Relaxed structures from a DFT study of HexSH adsorbed on hydroxylated monoclinic ZrO2(-111), with 4.5 bridging OH per nm²

They can include metastable forms and reference structures, such as a clean host or a free molecule. Learned potentials proposed many of the starting structures, and made any amorphous part.

A slab (C6H26O78SZr36), relaxed in r2SCAN+rVV10 with the first 45 atoms held:
147
Lattice="11.9703 0 0 -4.9808 11.1149 0 0 0 34" pbc="T T F"
H 0.136 2.003 5.001
H 6.455 5.707 5.001
H 0.808 9.414 5
H 7.439 2.711 5.131
H 1.79 6.416 5.131
H -3.862 10.115 5.135
O -0.314 2.757 5.399
O 6.005 6.461 5.4
O 0.357 10.167 5.4
O 7.946 3.331 5.665
O 2.297 7.037 5.664
O -3.355 10.739 5.665
O 10.665 0.424 6.316
O 5.014 4.129 6.315
O -0.636 7.834 6.316
O 4.149 0.677 6.63
O 8.146 0.699 6.563
Zr 9.684 2.355 6.648
O -1.501 4.382 6.631
O 2.496 4.404 6.561
Zr 4.033 6.059 6.648
O -3.155 8.109 6.562
O 4.819 8.087 6.63
Zr -1.617 9.764 6.647
Zr 3.741 2.632 7.046
Zr -1.91 6.337 7.046
Zr 4.411 10.042 7.046
Zr 6.226 0.108 7.101
Zr 0.575 3.813 7.1
Zr 6.894 7.518 7.101
O 1.75 2.014 7.175
O 8.07 5.719 7.178
O 2.42 9.424 7.178
Zr 0.501 0.4 7.405
Zr 6.821 4.106 7.405
Zr 1.17 7.811 7.405
O 5.89 2.14 7.743
O 0.24 5.845 7.743
O 6.559 9.55 7.743
O -0.659 2.231 8.026
O 5.661 5.936 8.027
O 0.011 9.641 8.027
O 8.57 3.07 8.241
O 2.919 6.775 8.241
O -2.731 10.48 8.24
O 3.799 3.011 8.987
O -1.852 6.72 8.989
O 4.464 10.424 8.994
O 6.693 0.195 9.325
O 1.034 3.902 9.314
O 7.352 7.61 9.322
O 0.241 0.316 9.545
O 6.562 4.017 9.546
O 0.912 7.726 9.546
Zr 5.568 2.027 9.844
Zr -0.091 5.737 9.848
Zr 6.218 9.449 9.861
O 4.25 0.465 10.005
O -1.406 4.171 10.009
O 4.912 7.872 10.014
Zr -0.283 2.341 10.165
Zr 6.038 6.047 10.164
Zr 0.391 9.752 10.169
Zr 8.619 3.556 10.259
Zr 2.967 7.259 10.262
Zr -2.678 10.969 10.252
O 9.743 1.729 10.42
O 4.09 5.429 10.415
O -1.556 9.138 10.418
Zr 8.442 0.151 10.61
Zr 2.774 3.865 10.58
Zr -2.873 7.569 10.582
O 1.779 1.877 10.874
O 8.094 5.583 10.877
O 2.446 9.282 10.894
O 7.307 1.99 11.123
O 1.647 5.697 11.109
O -3.992 9.41 11.109
O 4.541 2.879 11.439
O -1.109 6.588 11.452
O 5.207 10.287 11.465
O -0.212 2.851 12.187
O 6.088 6.53 12.191
O 0.441 10.245 12.196
O 8.987 3.679 12.389
O 3.33 7.349 12.394
O -2.3 11.084 12.381
O 8.089 0.04 12.725
O 2.445 3.754 12.686
O -3.206 7.46 12.685
Zr 1.526 1.78 13.006
Zr 7.84 5.489 13.016
Zr 2.192 9.181 13.027
O 0.265 0.185 13.24
Zr 7.765 2.09 13.324
O 6.589 3.884 13.269
Zr 2.106 5.783 13.328
O 0.928 7.585 13.271
Zr -3.541 9.503 13.293
Zr 4.599 3.261 13.376
Zr -1.059 6.973 13.397
Zr 5.262 10.673 13.455
O 9.843 1.552 13.732
Zr -1.356 3.554 13.763
O 4.186 5.217 13.799
Zr 4.963 7.234 13.776
O -1.48 8.939 13.803
O 6.523 8.883 13.83
Zr -0.68 10.962 13.776
O 5.838 1.492 13.869
O 0.185 5.183 13.86
O 3.319 1.772 14.115
O -2.339 5.47 14.114
O 3.984 9.131 14.109
O 0.381 2.546 14.782
O 6.707 6.271 14.769
O 1.048 9.972 14.774
O 8.665 3.129 15.034
O 2.975 6.819 15.042
O -2.663 10.598 15.007
H 0.89 3.205 15.269
H 7.226 6.92 15.257
H 1.563 10.611 15.277
H 1.896 0.275 15.36
H 8.211 3.877 15.438
H 2.51 7.57 15.429
H 11.556 0.845 16.045
H -1.136 6.307 16.122
H -0.211 7.84 16.095
H 7.149 9.264 16.08
S 5.6 11.064 16.316
C -0.555 7.011 16.727
H -3.2 7.699 16.711
H -2.241 9.158 16.739
C 6.63 9.689 16.936
H 0.33 6.476 17.077
H 5.907 8.948 17.291
C -2.602 8.343 17.373
H -3.728 10.889 17.669
C -1.409 7.54 17.875
C -4.371 10.082 18.038
H -1.749 6.706 18.5
H -0.8 8.18 18.522
C -3.481 8.916 18.485
H 7.874 8.126 18.929
H 7.045 10.483 18.891
H -2.834 9.283 19.289

A slab (C6H26O78SZr36), relaxed in r2SCAN+rVV10 with the first 45 atoms held:
147
Lattice="11.9703 0 0 -4.9808 11.1149 0 0 0 34" pbc="T T F"
H 0.136 2.003 5.001
H 6.455 5.707 5.001
H 0.808 9.414 5
H 7.439 2.711 5.131
H 1.79 6.416 5.131
H -3.862 10.115 5.135
O -0.314 2.757 5.399
O 6.005 6.461 5.4
O 0.357 10.167 5.4
O 7.946 3.331 5.665
O 2.297 7.037 5.664
O -3.355 10.739 5.665
O 10.665 0.424 6.316
O 5.014 4.129 6.315
O -0.636 7.834 6.316
O 4.149 0.677 6.63
O 8.146 0.699 6.563
Zr 9.684 2.355 6.648
O -1.501 4.382 6.631
O 2.496 4.404 6.561
Zr 4.033 6.059 6.648
O -3.155 8.109 6.562
O 4.819 8.087 6.63
Zr -1.617 9.764 6.647
Zr 3.741 2.632 7.046
Zr -1.91 6.337 7.046
Zr 4.411 10.042 7.046
Zr 6.226 0.108 7.101
Zr 0.575 3.813 7.1
Zr 6.894 7.518 7.101
O 1.75 2.014 7.175
O 8.07 5.719 7.178
O 2.42 9.424 7.178
Zr 0.501 0.4 7.405
Zr 6.821 4.106 7.405
Zr 1.17 7.811 7.405
O 5.89 2.14 7.743
O 0.24 5.845 7.743
O 6.559 9.55 7.743
O -0.659 2.231 8.026
O 5.661 5.936 8.027
O 0.011 9.641 8.027
O 8.57 3.07 8.241
O 2.919 6.775 8.241
O -2.731 10.48 8.24
O 3.796 3.014 8.995
O -1.851 6.717 8.987
O 4.468 10.425 8.987
O 6.682 0.201 9.322
O 1.042 3.899 9.323
O 7.356 7.606 9.314
O 0.244 0.317 9.546
O 6.561 4.021 9.545
O 0.91 7.722 9.546
Zr -0.084 5.731 9.843
Zr 6.232 9.441 9.845
Zr 5.551 2.04 9.864
O 4.243 0.464 10.014
O -1.401 4.168 10.007
O 4.915 7.876 10.006
Zr -0.277 2.343 10.17
Zr 6.037 6.044 10.163
Zr 0.387 9.752 10.165
Zr 8.623 3.554 10.256
Zr 2.969 7.263 10.255
Zr -2.681 10.965 10.262
O 9.745 1.726 10.416
O 4.093 5.436 10.42
O -1.559 9.134 10.417
Zr 8.425 0.162 10.581
Zr 2.793 3.856 10.608
Zr -2.874 7.569 10.58
O 1.78 1.873 10.893
O 8.099 5.578 10.876
O 2.444 9.289 10.873
O 7.308 1.999 11.112
O 1.656 5.695 11.116
O -3.999 9.402 11.111
O -1.116 6.577 11.438
O 5.212 10.292 11.442
O 4.545 2.887 11.473
O -0.225 2.835 12.197
O 6.106 6.553 12.184
O 0.439 10.241 12.192
O 8.997 3.665 12.39
O 3.338 7.384 12.384
O -2.31 11.061 12.397
O 8.093 0.046 12.683
O 2.442 3.751 12.722
O -3.204 7.454 12.687
Zr 1.526 1.776 13.027
Zr 7.856 5.477 13.005
Zr 2.188 9.195 13.012
O 0.926 7.591 13.229
O 0.27 0.173 13.273
Zr 7.759 2.082 13.315
O 6.591 3.887 13.262
Zr 2.1 5.798 13.312
Zr -3.533 9.491 13.326
Zr -1.057 6.964 13.375
Zr 5.271 10.672 13.381
Zr 4.592 3.272 13.465
Zr 4.965 7.265 13.745
O 5.848 1.467 13.83
O 9.838 1.514 13.777
Zr -1.353 3.537 13.787
O 4.176 5.268 13.764
O -1.463 8.92 13.798
O 6.511 8.887 13.85
Zr -0.679 10.949 13.783
O 0.186 5.201 13.876
O 3.315 1.74 14.121
O -2.335 5.465 14.12
O 3.988 9.174 14.104
O 0.388 2.564 14.771
O 6.703 6.255 14.764
O 1.062 9.965 14.765
O 8.673 3.125 15.029
O 2.941 6.859 15.027
O -2.661 10.531 15.041
H 0.898 3.218 15.262
H 7.207 6.893 15.282
H 1.57 10.602 15.279
H 1.868 0.177 15.424
H 2.47 7.606 15.413
H 8.248 3.877 15.457
H 6.104 4.649 15.748
H 5.04 9.983 16.16
S 5.389 3.626 16.28
H 3.807 5.418 16.522
H 7.079 8.474 16.576
H 6.526 10.845 16.624
H 4.777 7.525 16.683
C 5.77 10.132 16.962
C 4.229 4.687 17.215
C 6.385 8.796 17.362
H 3.429 4.011 17.521
H 6.67 6.02 17.473
C 5.336 7.715 17.609
H 5.234 10.588 17.797
C 5.91 6.413 18.159
H 4.588 8.1 18.316
H 6.996 8.924 18.262
C 4.865 5.333 18.443
H 4.055 5.775 19.037
H 5.312 4.548 19.059
H 6.439 6.635 19.091

A slab (C6H26O78SZr36), relaxed in r2SCAN+rVV10 with the first 45 atoms held:
147
Lattice="11.9703 0 0 -4.9808 11.1149 0 0 0 34" pbc="T T F"
H 0.136 2.003 5.001
H 6.455 5.707 5.001
H 0.808 9.414 5
H 7.439 2.711 5.131
H 1.79 6.416 5.131
H -3.862 10.115 5.135
O -0.314 2.757 5.399
O 6.005 6.461 5.4
O 0.357 10.167 5.4
O 7.946 3.331 5.665
O 2.297 7.037 5.664
O -3.355 10.739 5.665
O 10.665 0.424 6.316
O 5.014 4.129 6.315
O -0.636 7.834 6.316
O 4.149 0.677 6.63
O 8.146 0.699 6.563
Zr 9.684 2.355 6.648
O -1.501 4.382 6.631
O 2.496 4.404 6.561
Zr 4.033 6.059 6.648
O -3.155 8.109 6.562
O 4.819 8.087 6.63
Zr -1.617 9.764 6.647
Zr 3.741 2.632 7.046
Zr -1.91 6.337 7.046
Zr 4.411 10.042 7.046
Zr 6.226 0.108 7.101
Zr 0.575 3.813 7.1
Zr 6.894 7.518 7.101
O 1.75 2.014 7.175
O 8.07 5.719 7.178
O 2.42 9.424 7.178
Zr 0.501 0.4 7.405
Zr 6.821 4.106 7.405
Zr 1.17 7.811 7.405
O 5.89 2.14 7.743
O 0.24 5.845 7.743
O 6.559 9.55 7.743
O -0.659 2.231 8.026
O 5.661 5.936 8.027
O 0.011 9.641 8.027
O 8.57 3.07 8.241
O 2.919 6.775 8.241
O -2.731 10.48 8.24
O 3.799 3.012 8.987
O -1.852 6.72 8.987
O 4.466 10.424 8.995
O 6.692 0.194 9.324
O 1.036 3.9 9.314
O 7.351 7.611 9.321
O 0.241 0.316 9.545
O 6.56 4.017 9.546
O 0.913 7.726 9.546
Zr 5.566 2.026 9.844
Zr -0.088 5.736 9.844
Zr 6.22 9.45 9.864
O 4.249 0.463 10.007
O -1.405 4.171 10.006
O 4.912 7.874 10.015
Zr -0.283 2.339 10.162
Zr 6.037 6.047 10.166
Zr 0.392 9.752 10.17
Zr 8.619 3.558 10.256
Zr 2.968 7.26 10.263
Zr -2.678 10.964 10.255
O 9.743 1.73 10.42
O 4.091 5.428 10.418
O -1.556 9.136 10.416
Zr 8.443 0.151 10.608
Zr 2.776 3.864 10.58
Zr -2.876 7.571 10.581
O 1.779 1.873 10.876
O 8.094 5.585 10.873
O 2.449 9.283 10.893
O 7.306 1.99 11.116
O 1.65 5.697 11.111
O -3.994 9.409 11.112
O 4.534 2.871 11.438
O -1.109 6.587 11.441
O 5.214 10.296 11.473
O -0.214 2.848 12.184
O 6.089 6.536 12.192
O 0.444 10.245 12.197
O 8.988 3.679 12.384
O 3.34 7.356 12.397
O -2.304 11.075 12.39
O 8.092 0.046 12.722
O 2.446 3.749 12.688
O -3.208 7.456 12.682
Zr 1.535 1.772 13.005
Zr 7.838 5.49 13.012
Zr 2.195 9.186 13.027
O 6.575 3.886 13.226
O 0.27 0.183 13.261
Zr 7.749 2.093 13.311
Zr 2.117 5.786 13.327
O 0.938 7.583 13.271
Zr -3.543 9.492 13.315
Zr 4.593 3.259 13.375
Zr -1.049 6.967 13.38
Zr 5.261 10.681 13.465
Zr -1.355 3.56 13.745
O 9.826 1.564 13.764
O 4.186 5.215 13.798
Zr 4.971 7.244 13.783
O -1.464 8.924 13.777
O 6.517 8.877 13.829
Zr -0.685 10.947 13.787
O 5.835 1.496 13.876
O 0.19 5.183 13.852
O 3.314 1.76 14.12
O -2.332 5.469 14.104
O 3.984 9.149 14.121
O 0.381 2.55 14.766
O 6.712 6.259 14.765
O 1.057 9.974 14.772
O 8.588 3.154 15.026
O 2.988 6.826 15.041
O -2.63 10.536 15.029
H 0.885 3.188 15.283
H 7.22 6.896 15.279
H 1.566 10.629 15.261
H 8.117 3.902 15.412
H 2.534 7.585 15.425
H 1.926 0.172 15.456
H -0.226 0.947 15.754
H -1.29 6.269 16.172
S 6.05 11.033 16.277
H 9.437 1.7 16.512
H 0.735 4.754 16.608
H -1.566 3.804 16.689
H 0.186 7.13 16.668
C -0.575 6.413 16.987
C 9.855 0.968 17.205
C 0.034 5.075 17.388
H 9.054 0.285 17.498
H 0.319 2.301 17.5
C -1.018 3.994 17.622
H -1.126 6.862 17.817
C -0.45 2.692 18.176
H -1.773 4.378 18.32
H 0.637 5.198 18.295
C 10.473 1.61 18.444
H 9.655 2.049 19.029
H 10.913 0.823 19.064
H 0.066 2.912 19.116

A slab (C6H26O78SZr36), relaxed in r2SCAN+rVV10 with the first 45 atoms held:
147
Lattice="11.9703 0 0 -4.9808 11.1149 0 0 0 34" pbc="T T F"
H 0.136 2.003 5.001
H 6.455 5.707 5.001
H 0.808 9.414 5
H 7.439 2.711 5.131
H 1.79 6.416 5.131
H -3.862 10.115 5.135
O -0.314 2.757 5.399
O 6.005 6.461 5.4
O 0.357 10.167 5.4
O 7.946 3.331 5.665
O 2.297 7.037 5.664
O -3.355 10.739 5.665
O 10.665 0.424 6.316
O 5.014 4.129 6.315
O -0.636 7.834 6.316
O 4.149 0.677 6.63
O 8.146 0.699 6.563
Zr 9.684 2.355 6.648
O -1.501 4.382 6.631
O 2.496 4.404 6.561
Zr 4.033 6.059 6.648
O -3.155 8.109 6.562
O 4.819 8.087 6.63
Zr -1.617 9.764 6.647
Zr 3.741 2.632 7.046
Zr -1.91 6.337 7.046
Zr 4.411 10.042 7.046
Zr 6.226 0.108 7.101
Zr 0.575 3.813 7.1
Zr 6.894 7.518 7.101
O 1.75 2.014 7.175
O 8.07 5.719 7.178
O 2.42 9.424 7.178
Zr 0.501 0.4 7.405
Zr 6.821 4.106 7.405
Zr 1.17 7.811 7.405
O 5.89 2.14 7.743
O 0.24 5.845 7.743
O 6.559 9.55 7.743
O -0.659 2.231 8.026
O 5.661 5.936 8.027
O 0.011 9.641 8.027
O 8.57 3.07 8.241
O 2.919 6.775 8.241
O -2.731 10.48 8.24
O 3.796 3.013 8.99
O -1.854 6.718 8.987
O 4.468 10.424 8.988
O 6.685 0.199 9.318
O 1.035 3.899 9.317
O 7.354 7.606 9.317
O 0.242 0.317 9.545
O 6.562 4.019 9.546
O 0.91 7.723 9.546
Zr 5.559 2.032 9.847
Zr -0.089 5.735 9.843
Zr 6.229 9.442 9.847
O 4.245 0.466 10.009
O -1.405 4.168 10.012
O 4.915 7.875 10.011
Zr -0.283 2.34 10.169
Zr 6.036 6.045 10.168
Zr 0.387 9.751 10.167
Zr 8.619 3.555 10.263
Zr 2.967 7.261 10.262
Zr -2.682 10.968 10.263
O 9.742 1.727 10.421
O 4.091 5.43 10.418
O -1.559 9.136 10.419
Zr 8.425 0.159 10.585
Zr 2.775 3.864 10.588
Zr -2.877 7.572 10.583
O 1.776 1.877 10.888
O 8.097 5.579 10.883
O 2.447 9.286 10.879
O 7.3 1.996 11.119
O 1.65 5.694 11.112
O -4 9.406 11.11
O 4.541 2.887 11.447
O -1.115 6.584 11.437
O 5.213 10.297 11.445
O -0.229 2.837 12.197
O 6.097 6.542 12.193
O 0.443 10.252 12.187
O 8.992 3.657 12.4
O 3.345 7.359 12.389
O -2.306 11.07 12.396
O 8.099 0.053 12.685
O 2.446 3.754 12.697
O -3.207 7.463 12.687
Zr 1.528 1.778 13.027
Zr 7.846 5.487 13.017
Zr 2.193 9.191 13.021
O 0.938 7.582 13.234
O 0.265 0.181 13.254
Zr 7.759 2.078 13.33
O 6.589 3.886 13.269
Zr 2.116 5.791 13.327
Zr -3.535 9.499 13.328
Zr 4.599 3.267 13.389
Zr -1.049 6.971 13.373
Zr 5.265 10.678 13.387
O 9.823 1.524 13.833
Zr -1.341 3.551 13.782
O 4.188 5.231 13.802
Zr 4.97 7.252 13.779
O -1.46 8.926 13.796
Zr -0.667 10.946 13.786
O 5.836 1.496 13.853
O 0.193 5.201 13.87
O 6.516 8.908 13.874
O 3.327 1.756 14.116
O -2.324 5.476 14.108
O 4 9.167 14.09
O 1.07 9.968 14.737
O 0.381 2.559 14.76
O 6.718 6.275 14.768
O 8.651 3.203 15.045
O 3.001 6.874 15.026
O -2.651 10.547 15.035
H 0.888 3.16 15.317
H 7.226 6.931 15.259
H 1.665 10.55 15.251
H 1.873 0.183 15.432
H 8.21 3.991 15.383
H 2.557 7.635 15.417
H 2.746 3.248 15.97
H 8.258 1.73 16.226
H 5.292 2.865 16.16
H 5.421 4.577 16.535
H 2.905 4.946 16.459
S 8.048 0.477 16.712
H 5.67 0.874 16.848
C 2.788 3.926 16.83
C 5.298 3.588 16.991
H 7.426 3.42 17.331
H 1.838 3.857 17.367
C 6.467 0.759 17.587
C 3.958 3.524 17.719
C 6.497 3.304 17.898
H 3.789 2.513 18.1
H 1.307 10.935 18.112
C 6.484 1.927 18.563
H 4 4.18 18.596
H 6.528 4.065 18.684
H 5.599 1.839 19.201
H 7.352 1.83 19.22

A slab (C6H26O78SZr36), relaxed in r2SCAN+rVV10 with the first 45 atoms held:
147
Lattice="11.9703 0 0 -4.9808 11.1149 0 0 0 34" pbc="T T F"
H 0.136 2.003 5.001
H 6.455 5.707 5.001
H 0.808 9.414 5
H 7.439 2.711 5.131
H 1.79 6.416 5.131
H -3.862 10.115 5.135
O -0.314 2.757 5.399
O 6.005 6.461 5.4
O 0.357 10.167 5.4
O 7.946 3.331 5.665
O 2.297 7.037 5.664
O -3.355 10.739 5.665
O 10.665 0.424 6.316
O 5.014 4.129 6.315
O -0.636 7.834 6.316
O 4.149 0.677 6.63
O 8.146 0.699 6.563
Zr 9.684 2.355 6.648
O -1.501 4.382 6.631
O 2.496 4.404 6.561
Zr 4.033 6.059 6.648
O -3.155 8.109 6.562
O 4.819 8.087 6.63
Zr -1.617 9.764 6.647
Zr 3.741 2.632 7.046
Zr -1.91 6.337 7.046
Zr 4.411 10.042 7.046
Zr 6.226 0.108 7.101
Zr 0.575 3.813 7.1
Zr 6.894 7.518 7.101
O 1.75 2.014 7.175
O 8.07 5.719 7.178
O 2.42 9.424 7.178
Zr 0.501 0.4 7.405
Zr 6.821 4.106 7.405
Zr 1.17 7.811 7.405
O 5.89 2.14 7.743
O 0.24 5.845 7.743
O 6.559 9.55 7.743
O -0.659 2.231 8.026
O 5.661 5.936 8.027
O 0.011 9.641 8.027
O 8.57 3.07 8.241
O 2.919 6.775 8.241
O -2.731 10.48 8.24
O 3.787 2.993 8.995
O -1.846 6.717 8.985
O 4.468 10.422 8.982
O 6.673 0.202 9.318
O 1.038 3.889 9.327
O 7.353 7.603 9.309
O 0.251 0.318 9.543
O 6.556 4.015 9.542
O 0.907 7.722 9.547
Zr 6.225 9.441 9.836
Zr 5.556 2.035 9.851
Zr -0.086 5.734 9.852
O -1.398 4.17 10.024
O 4.919 7.875 10.023
O 4.244 0.462 10.058
Zr -0.28 2.335 10.177
Zr 6.033 6.037 10.165
Zr 0.397 9.746 10.18
Zr 8.62 3.556 10.256
Zr 2.967 7.26 10.255
Zr -2.677 10.961 10.278
O 9.74 1.735 10.402
O 4.081 5.425 10.403
O -1.56 9.138 10.441
Zr 8.424 0.168 10.574
Zr 2.774 3.855 10.602
Zr -2.874 7.558 10.56
O 1.775 1.85 10.926
O 8.101 5.576 10.868
O 2.469 9.286 10.852
O 7.302 2.002 11.109
O 1.649 5.694 11.113
O -4.005 9.404 11.1
O -1.114 6.594 11.445
O 5.241 10.35 11.419
O 4.542 2.903 11.452
O -0.242 2.793 12.215
O 6.08 6.479 12.181
O 0.474 10.211 12.199
O 8.985 3.658 12.393
O 3.339 7.368 12.384
O -2.361 11.041 12.508
O 8.109 0.046 12.661
O 2.425 3.75 12.705
O -3.209 7.446 12.655
Zr 7.834 5.471 13.014
Zr 2.217 9.179 13.015
Zr 1.498 1.764 13.075
O 0.91 7.582 13.212
Zr 7.78 2.086 13.323
O 6.587 3.882 13.298
Zr 2.083 5.792 13.32
Zr -3.58 9.419 13.281
Zr 4.581 3.277 13.399
Zr -1.073 7.009 13.388
Zr 5.248 10.664 13.367
O 0.287 0.136 13.49
O 6.413 8.842 13.652
O 5.829 1.506 13.785
O 9.827 1.522 13.791
Zr -1.361 3.558 13.799
O 4.17 5.231 13.796
Zr 4.958 7.246 13.76
Zr -0.579 11.023 13.812
O 0.164 5.219 13.867
O -1.571 8.981 13.906
O 3.304 1.763 14.13
O -2.334 5.488 14.102
O 3.992 9.179 14.131
O 6.748 6.319 14.74
O 1.177 9.984 14.66
O 0.369 2.617 14.788
O 8.669 3.157 15.032
O 2.945 6.857 15.007
H 7.288 6.959 15.22
H 0.876 3.247 15.311
H 8.219 3.91 15.431
H 2.5 7.605 15.418
O -3.663 9.236 15.547
H 1.217 9.985 15.619
H 5.817 4.016 15.956
H 7.525 9.624 15.951
H -2.838 9.693 15.963
H 5.779 1.637 16.355
S -1.186 10.649 16.377
H 4.163 3.711 16.485
H 2.979 1.787 16.58
C 5.214 3.683 16.812
H 5.375 6.515 16.794
C 5.597 2.263 17.234
C 3.353 1.051 17.296
H 3.798 6.043 17.404
C 4.86 6.078 17.652
H 6.546 2.308 17.778
C 5.406 4.69 17.948
H 2.532 0.785 17.964
C 4.529 1.595 18.1
H 6.477 4.75 18.175
H 4.994 6.747 18.505
H 4.965 0.772 18.673
H 4.144 2.313 18.834
H 4.929 4.302 18.853
